Relaxed point defects in Pd5B (P21/c)

Each is one defect in a periodic cell, named by the atoms that it adds and removes. Nearby atoms may have rearranged, and its site needn't be the most stable one. Unless it was free, the lattice is the bulk crystal's, which may come from another functional.

One interstitial S atom (B12Pd60S), relaxed in r2SCAN with the lattice free:
73
Lattice="-6.5 0.0272 -6.4332 -6.438 -8.1491 0.0088 -12.8707 0.0171 6.4117" pbc="T T T"
Pd -14.51 -7.093 -4.837
Pd -8.288 -3.061 -4.78
B -10.034 -7.121 -4.252
Pd -10.04 -5.075 -4.197
Pd -10.063 -1.011 -4.194
Pd -11.983 -7.153 -3.547
Pd -11.903 -3.06 -3.483
Pd -13.842 -5.102 -2.939
Pd -7.469 -5.1 -2.944
Pd -13.814 -0.988 -2.906
Pd -7.388 -1.045 -2.922
Pd -9.338 -7.154 -2.254
Pd -15.792 -7.149 -2.28
Pd -15.743 -3.043 -2.311
Pd -9.353 -3.131 -2.245
B -9.328 -1.1 -2.213
Pd -11.15 -5.128 -1.651
Pd -17.711 -5.111 -1.618
Pd -4.85 -1.071 -1.607
Pd -11.307 -1.022 -1.593
B -13.057 -5.296 -1.07
Pd -13.154 -7.298 -0.988
Pd -19.649 -7.165 -0.968
Pd -6.764 -7.181 -0.962
B -19.702 -5.118 -1.005
B -6.79 -5.145 -1.032
Pd -19.823 -3.001 -0.977
Pd -6.787 -3.036 -0.966
Pd -13.061 -3.084 -0.932
Pd -15.076 -5.336 -0.366
Pd -21.676 -5.106 -0.332
Pd -8.716 -5.134 -0.313
Pd -8.663 -1.004 -0.29
Pd -2.274 -1.014 -0.251
Pd -15.13 -0.88 -0.328
S -15.229 -3.138 -0.073
Pd -23.58 -7.093 0.244
Pd -17.126 -7.129 0.23
Pd -10.638 -7.146 0.246
Pd -17.378 -2.894 0.182
Pd -10.451 -3.063 0.309
Pd -4.161 -3.085 0.305
Pd -19.116 -0.893 0.929
Pd -19.066 -5.06 0.981
Pd -12.479 -5.107 0.975
Pd -6.102 -5.132 0.977
B -6.07 -3.012 1.032
Pd -12.545 -0.96 0.976
Pd -6.099 -0.974 0.973
B -12.263 -2.984 1.135
B -19.265 -2.925 1.128
Pd -14.432 -7.151 1.605
Pd -20.909 -7.109 1.59
Pd -8.041 -3.056 1.626
Pd -14.289 -3.026 1.905
B -16.441 -6.971 2.121
B -10.004 -7.072 2.164
Pd -16.425 -4.938 2.153
Pd -16.449 -1.063 2.221
Pd -9.979 -0.989 2.162
Pd -9.934 -5.035 2.259
Pd -18.381 -7.063 2.846
Pd -11.928 -7.134 2.895
Pd -18.393 -3.047 2.941
Pd -11.782 -3.039 3.077
Pd -13.815 -5.145 3.502
Pd -13.767 -0.947 3.569
Pd -15.763 -7.024 4.131
B -9.292 -0.946 4.098
Pd -15.814 -3.147 4.202
B -15.724 -1.111 4.215
Pd -17.694 -5.091 4.768
Pd -11.264 -0.914 4.772
